Relaxed structures from a DFT study of an O vacancy near the interface of amorphous HfO2 on amorphous InGaZn4O7

They can include metastable forms and reference structures, such as a clean host or a free molecule. Learned potentials proposed many of the starting structures, and made any amorphous part.

A periodic cell (Ga22Hf80In22O313Zn88, charge +1, net moment 1 μB), relaxed in HSE06:
525
Lattice="11 11 0 -11 11 0 0 0 26.5684" pbc="T T T"
O -6.66 8.638 0.108
O 4.426 8.614 0.061
O 2.945 6.505 0.646
O -0.044 7.213 0.577
In 2.453 13.669 0.579
O 2.921 17.478 0.628
O -0.064 18.087 0.569
O -1.418 9.65 0.782
In 1.442 2.541 0.852
O 6.832 8.978 0.861
O -1.304 20.506 0.903
O -4.315 8.948 0.97
Zn 0.134 21.811 1.033
Zn -3.678 7.102 1.13
O 2.036 9.972 1.088
Zn -3.624 18.084 1.092
O -4.854 5.525 1.312
Zn 5.903 12.731 1.323
O 1.477 15.354 1.31
O -4.844 16.573 1.296
O 1.28 4.508 1.447
Zn -8.187 8.367 1.417
Zn -5.179 12.829 1.424
Zn 2.952 8.348 1.451
O -9.161 9.98 1.451
O -5.859 10.997 1.522
In 7.988 10.529 1.61
O 5.195 10.921 1.581
In -3.145 10.509 1.666
O -0.15 1.595 2.017
Zn 4.403 5.986 1.972
Zn 4.416 17.064 1.954
Zn -0.855 8.091 2.142
Zn 3.324 11.008 2.169
Zn -7.711 11.075 2.15
Zn -0.831 18.938 2.191
O -3.304 12.47 2.345
O 7.809 12.417 2.379
Zn 5.597 9.1 2.5
O 2.581 12.82 2.464
O -8.397 12.879 2.471
O 5.367 14.166 2.473
O -5.698 14.31 2.529
Zn -5.544 9.15 2.55
Ga -1.769 13.406 2.648
O -2.172 15.167 2.645
O -2.125 4.111 2.68
Zn -4.113 4.319 2.683
Zn -4.147 15.394 2.71
Ga -1.699 2.358 2.792
O -2.545 7.281 2.768
O -2.569 18.25 2.777
O -6.84 7.802 2.872
O 4.258 7.803 2.865
Zn 1.508 16.13 3.072
Zn 1.465 5.168 3.203
O 3.438 5.436 3.619
O -3.993 9.937 3.612
O 7.059 9.922 3.577
Zn 0.988 12.924 3.635
O 3.486 16.388 3.575
O 0.155 17.454 3.626
Zn 0.98 1.848 3.721
O 0.113 6.454 3.704
In -7.289 14.216 3.757
In 3.783 14.212 3.752
O -0.713 9.145 3.885
O -0.723 20.139 3.933
O -7.028 10.574 4.001
O 3.951 10.598 4.015
In -1.959 5.707 4.095
In -1.971 16.707 4.107
O -0.916 12.871 4.296
O 1.719 3.534 4.441
Zn -2.791 8.668 4.439
Zn -5.24 11.234 4.415
Zn 5.777 11.22 4.351
O 1.761 14.55 4.377
O -1.017 1.867 4.515
O 2.187 8.355 4.55
Zn 8.242 8.688 4.472
O -3.932 4.878 4.585
Ga 3.612 7.047 4.612
O -3.924 15.881 4.622
Ga 3.59 18.006 4.621
O 2.184 19.346 4.593
Zn -0.809 10.927 4.655
Zn 10.175 10.925 4.736
Ga 0.406 7.916 4.767
Ga 0.418 18.899 4.764
O -5.978 13.086 5.028
O 5.056 13.089 5.016
O -9.719 11.302 5.098
O 1.276 11.31 5.063
Ga -8.266 10.02 5.171
Ga 2.72 10.028 5.183
Zn -4.612 14.359 5.511
Zn 6.421 14.364 5.521
O -2.726 7.18 5.66
O -5.956 7.386 5.684
O 5.052 7.396 5.693
O -2.716 18.175 5.67
Zn 1.052 15.702 5.836
O -0.951 15.95 5.823
Zn 1.027 4.704 5.905
O -0.978 4.95 5.857
Zn -1.403 14.048 6.049
Zn -1.415 3.053 6.112
Zn -4.485 6.146 6.06
O -2.065 10.434 6.052
O 8.897 10.389 6.093
Zn -4.483 17.144 6.085
O 2.408 17.082 6.189
O 2.379 6.1 6.27
O -4.991 10.837 6.393
O 6.011 10.858 6.354
O 0.08 7.934 6.567
Ga 1.198 12.339 6.624
O 0.096 18.901 6.571
Ga 1.202 1.348 6.654
O -3.179 13.391 6.655
O 7.786 13.408 6.731
Zn -5.681 8.949 6.819
Zn 5.359 8.991 6.751
Zn -6.309 12.311 6.771
Zn 4.688 12.325 6.755
O 0.484 2.995 6.926
O -7.716 9.496 6.889
O 3.295 9.494 6.881
Ga -3.3 11.49 6.915
Ga 7.69 11.499 6.926
O 0.48 13.993 6.864
O -5.639 15.514 6.897
O 5.362 15.501 6.883
In -1.544 6.56 7.314
Zn -0.813 9.574 7.345
In -1.535 17.554 7.316
Zn -0.797 20.554 7.344
O -8.128 12.121 7.396
O 2.864 12.123 7.373
Zn 3.702 5.305 7.492
Zn 3.718 16.322 7.465
Zn 2.02 18.681 7.535
Zn 1.978 7.657 7.57
O 0.105 0.3 7.698
O 0.118 11.306 7.697
O -3.377 5.536 7.985
O -3.366 16.528 7.995
O -4.722 8.338 8.418
O 6.339 8.351 8.356
In 6.562 14.692 8.449
Ga -8.317 10.458 8.488
Ga 2.675 10.466 8.465
O -5.737 13.028 8.502
O 5.233 13.041 8.5
In -4.438 14.688 8.455
Zn 0.652 3.89 8.722
O -0.31 5.577 8.713
O -1.617 8.409 8.731
O -3.289 11.256 8.727
O 7.689 11.264 8.735
Zn 0.647 14.89 8.676
O -0.322 16.569 8.723
O -1.625 19.392 8.721
O 1.458 9.108 8.831
O 3.488 17.883 8.763
O 1.457 20.102 8.842
O 2.623 4.156 8.899
O 3.494 6.902 8.858
O 2.605 15.16 8.904
Zn -7.668 13.361 9.209
Zn 3.322 13.371 9.212
Ga 0.257 0.922 9.436
Ga 0.264 11.933 9.429
Zn 4.637 8.36 9.474
In -4.253 6.507 9.601
O -6.799 10.247 9.628
O 4.199 10.261 9.594
Zn -5.234 11.519 9.598
Zn 5.748 11.545 9.595
In -4.238 17.473 9.621
Zn -6.429 8.309 9.674
O -0.3 2.591 9.813
In -3.288 9.355 9.819
In 7.69 9.358 9.795
O -8.941 11.792 9.814
O 2.065 11.79 9.812
O -0.289 13.606 9.797
O -5.629 15.909 10.035
O 5.36 15.944 10.057
In -0.109 19.934 10.239
In -0.071 8.959 10.278
Ga -0.703 5.937 10.447
O -0.869 10.911 10.391
O 10.116 10.876 10.366
Zn -2.709 12.358 10.425
Zn 8.255 12.361 10.429
O -3.61 14.13 10.408
O 7.349 14.129 10.406
In 3.303 16.556 10.426
In 3.316 5.518 10.452
Ga -0.708 16.917 10.459
O -2.548 6.127 10.847
O 6.072 7.995 10.857
O -4.762 8.053 10.927
O -2.551 17.112 10.883
O 0.551 7.141 11.023
O -6.917 13.113 11.039
O -4.06 11.016 11.09
O 6.899 10.996 11.08
O 4.054 13.13 11.055
O 0.499 18.155 11.059
Zn -5.411 14.351 11.371
Zn 5.554 14.381 11.383
O -1.998 8.889 11.488
In -7.647 11.023 11.543
In 3.341 11.004 11.535
O -2.071 19.878 11.47
Zn -2.561 4.283 11.601
O -7.254 7.339 11.568
Zn -2.545 15.267 11.645
O -0.562 4.566 11.692
O -0.525 15.564 11.714
Zn -0.227 2.635 11.772
Zn -0.226 13.625 11.759
O 1.606 9.833 11.927
O -9.398 9.913 11.972
O 2.319 4.616 12.075
O 3.717 6.929 12.059
Zn 2.051 7.973 12.144
Zn 2.03 19.047 12.107
Zn 9.46 10.623 12.232
O 2.428 15.728 12.16
Zn -1.541 10.633 12.267
O -1.899 12.612 12.313
O 9.085 12.598 12.28
Zn -8.244 13.69 12.414
Zn 2.745 13.715 12.41
Zn -2.723 7.408 12.496
Zn -2.672 18.394 12.543
Ga -5.824 8.027 12.582
Ga 5.175 7.955 12.576
O 4.722 9.744 12.57
O -6.234 9.832 12.628
Zn 6.377 10.789 12.935
O 1.023 1.877 12.995
Zn -4.558 10.825 12.956
O 1.033 12.856 12.97
Zn 0.572 5.441 13.057
Zn 0.587 16.479 13.082
O -5.835 15.03 13.171
O 5.136 15.002 13.218
O -4.471 7.035 13.403
O 6.568 7.04 13.411
O -2.827 4.093 13.52
O 3.749 11.936 13.461
O -7.287 12.007 13.461
Zn 3.498 5.126 13.619
O -2.791 15.117 13.569
O 1.382 7.122 13.745
Zn -9.94 10.901 13.714
Zn 1.06 10.86 13.695
O 1.474 18.154 13.723
O -1.481 6.663 13.847
O -4.432 12.647 13.804
O 6.538 12.61 13.799
Ga 8.262 13.268 13.842
Zn 3.472 15.975 13.844
Zn -4.505 5.105 13.936
O -0.791 9.977 13.924
Ga -2.699 13.287 13.887
O -1.408 17.673 13.873
O -0.783 20.977 13.875
Zn -4.486 16.102 13.972
Zn -0.28 8.098 14.329
O -3.8 9.599 14.3
O 7.174 9.599 14.29
Zn -0.211 19.135 14.305
O 2.968 3.246 14.421
O 2.923 14.14 14.43
O -0.067 4.268 14.618
O -6.495 8.148 14.624
Zn -6.921 10.306 14.586
Zn 4.085 10.256 14.598
O -0.054 15.289 14.643
O 4.537 8.199 14.699
Hf 4.806 13.209 14.711
Hf -6.179 13.272 14.678
O 2.198 9.722 14.871
O -8.786 9.759 14.929
Hf 1.155 2.718 14.999
Hf 1.087 13.659 15.012
O 9.285 12.511 15.167
O -1.657 12.571 15.22
Hf -1.75 5.242 15.288
O 3.112 5.773 15.44
Hf 2.575 7.719 15.376
Hf -2.229 10.294 15.439
Hf 8.756 10.329 15.377
Hf -1.705 16.278 15.35
Hf 2.597 18.722 15.408
Hf -4.462 7.846 15.511
Hf 6.52 7.86 15.517
O -3.761 5.879 15.587
O 0.957 11.816 15.598
O -10.026 11.886 15.624
O 3.043 16.748 15.562
O -3.721 16.917 15.613
O -6.225 11.713 16.005
O 4.78 11.667 16.035
O -5.879 14.795 16.048
O 0.647 7.938 16.132
O -2.527 8.329 16.129
O 5.026 14.751 16.091
O 0.649 18.932 16.121
O -2.515 19.352 16.112
O -2.84 3.742 16.198
O -2.797 14.794 16.251
O 7.556 11.431 16.587
O -3.445 11.471 16.568
O -0.726 21 16.619
O -0.756 9.957 16.737
O 1.848 3.326 16.832
O 1.797 14.279 16.825
Hf 1.313 10.223 16.871
Hf -9.676 10.276 16.871
O -1.225 5.988 17.046
O -5.596 6.577 17.019
O 5.378 6.558 17.016
O -5.151 9.116 16.965
O 5.883 9.092 17.022
Hf 3.386 4.661 17.127
O 2.931 8.752 17.135
O -1.171 17.029 17.144
O -8.081 8.722 17.191
Hf -2.267 13.097 17.237
Hf 8.741 13.071 17.195
Hf 3.352 15.596 17.239
Hf -4.415 4.703 17.364
Hf -4.408 15.732 17.375
Hf -0.892 19.041 17.445
Hf -0.837 7.943 17.522
Hf -5.168 11.078 17.652
Hf 5.848 11.052 17.688
O -0.756 3.484 18.02
O -9.063 11.691 18.102
O 1.929 11.653 18.076
O -0.76 14.499 18.105
Hf -6.492 7.919 18.187
Hf 4.468 7.929 18.167
O -0.874 1.016 18.321
O 2.959 6.239 18.348
O -0.869 12.021 18.302
O 7.231 13.811 18.3
O -3.75 13.891 18.352
Hf 0.897 2.294 18.52
Hf 0.897 13.248 18.524
O -6.131 15.266 18.503
O 3.024 17.218 18.454
O 4.903 15.258 18.559
O 0.379 20.33 18.626
O -3.313 5.779 18.711
O 0.502 9.219 18.651
O -3.314 16.842 18.765
O -2.224 19.65 18.927
O -2.208 8.63 18.955
O -6.266 9.881 18.958
O 4.705 9.873 18.983
O -3.566 11.296 19.028
Hf -1.438 5.079 19.147
O 7.457 11.234 19.054
O 2.28 3.802 19.244
O 0.136 6.617 19.159
O -5.937 12.501 19.207
O 5.076 12.478 19.248
O 2.34 14.772 19.201
Hf -1.437 16.097 19.208
O 0.317 17.791 19.386
Hf -1.721 10.609 19.556
Hf 9.333 10.6 19.593
O 5.606 7.404 19.823
O -5.364 7.436 19.874
Hf 1.784 5.684 20.072
Hf -6.852 14.234 20.085
Hf 4.192 14.217 20.157
Hf 1.856 16.625 20.157
Hf -3.349 18.637 20.247
Hf -3.331 7.675 20.329
Hf -3.823 13.008 20.328
Hf 7.206 12.978 20.284
O -2.349 3.571 20.353
O -2.364 14.657 20.449
Hf 1.053 19.722 20.386
O 0.609 1.972 20.525
Hf 1.11 8.933 20.5
O 0.638 12.942 20.51
O -8.597 10.248 20.616
O 2.404 10.444 20.629
Hf -6.645 10.969 20.554
Hf 4.375 10.975 20.594
O 2.674 7.585 20.677
O -0.085 4.649 20.759
O -2.053 12.16 20.832
O -0.068 15.628 20.772
O 2.693 18.496 20.811
O 8.95 12.094 20.886
O -2.007 17.396 20.922
O -2.101 6.314 20.972
O -0.238 10.392 20.98
O -0.136 21.297 21.049
O -5.135 14.436 21.109
O 5.931 14.406 21.127
O 3.544 5.018 21.173
O -7.698 12.646 21.167
O -2.684 9.54 21.301
O 8.35 9.49 21.306
O 3.421 12.674 21.346
O 3.472 15.823 21.334
O -4.861 11.532 21.438
O 6.183 11.514 21.459
Hf -1.004 2.721 21.577
Hf 4.675 7.364 21.65
Hf -0.95 13.715 21.559
Hf -6.295 7.396 21.733
Hf -9.437 11.682 21.834
O -6.248 9.445 21.884
O 4.737 9.419 21.895
O -0.126 7.899 21.985
Hf 1.597 11.788 21.993
O 6.716 7.932 22.125
O -0.044 18.909 22.075
O -4.26 7.98 22.206
O 1.378 5.926 22.331
Hf -0.781 5.874 22.445
O 1.36 16.802 22.403
Hf -0.809 16.869 22.459
O -5.226 5.897 22.673
O 5.693 5.882 22.655
Hf -4.366 10.041 22.703
Hf 6.678 9.988 22.65
O -3.244 13.489 22.72
O 7.884 13.572 22.745
O 1.306 9.673 22.774
Hf -1.052 9.918 22.846
O 1.507 13.943 22.788
Hf -1.066 20.833 22.886
O -0.162 1.155 22.965
O 1.782 3.264 23.005
O -9.525 9.704 23.042
O -0.236 12.1 23.004
Hf -4.486 15.072 22.955
Hf 6.499 15.067 22.996
Hf 2.97 4.72 23.135
O -0.676 3.923 23.2
Hf 2.724 15.4 23.243
O 3.535 7.249 23.342
O -0.813 14.88 23.262
O -7.388 7.439 23.421
Hf 1.515 7.756 23.389
O -2.757 16.517 23.386
Hf 1.568 18.642 23.452
O -2.719 5.453 23.567
O -2.703 10.906 23.578
O 8.303 10.864 23.591
O -6.367 14.492 23.642
O 4.568 14.451 23.562
O -2.11 8.328 23.826
O -8.637 11.95 23.762
O -2.168 19.266 23.802
O 2.438 11.718 23.936
Hf -3.88 7.099 24.14
Hf 7.087 7.087 24.084
O -5.261 11.603 24.246
O 5.739 11.61 24.217
Hf 0.548 2.5 24.483
O -0.001 6.811 24.501
O -4.895 8.917 24.522
O 6.12 8.924 24.471
O -0.066 17.72 24.487
Hf -3.357 12.511 24.637
Hf 7.789 12.529 24.616
Hf 4.095 12.734 24.612
Hf 0.364 13.499 24.557
Hf -6.981 12.881 24.835
O 2.403 16.748 24.793
O -0.289 20.712 24.822
Zn -1.863 4.163 24.889
O 2.475 5.642 24.896
O -0.192 9.888 24.936
Hf -9.201 10.422 25.016
O 6.957 14.465 25.014
O -3.745 14.611 24.998
Zn -1.96 15.414 24.956
O 2.324 14.144 25.105
O -1.481 2.185 25.153
O 5.59 6.131 25.238
O 2.174 8.455 25.19
O -5.409 6.142 25.275
O -1.486 12.801 25.348
O 2.069 19.4 25.288
Hf 3.884 7.143 25.438
Hf -7.11 7.175 25.468
O 2.396 2.874 25.61
Hf 1.926 10.421 25.636
O 0.006 4.156 25.722
Hf -1.159 8.153 25.661
O -7.349 11.029 25.742
O -0.183 15.178 25.713
Hf -1.155 19.086 25.652
O -2.798 7.049 25.947
O 3.797 11.149 25.93
O -2.788 17.906 25.886
O 0.791 0.904 26.038
Hf -5.459 10.181 26.076
Hf 5.619 10.157 26.076
O 0.959 12.195 26.236
O -3.724 11.357 26.332
O -5.851 13.598 26.315
Zn -5.092 15.41 26.258
Zn 5.756 15.389 26.271
Hf 1.071 5.702 26.4
Zn -0.88 11.268 26.355
O 7.178 11.561 26.4
O 4.563 13.691 26.438
Hf 1.05 16.639 26.353
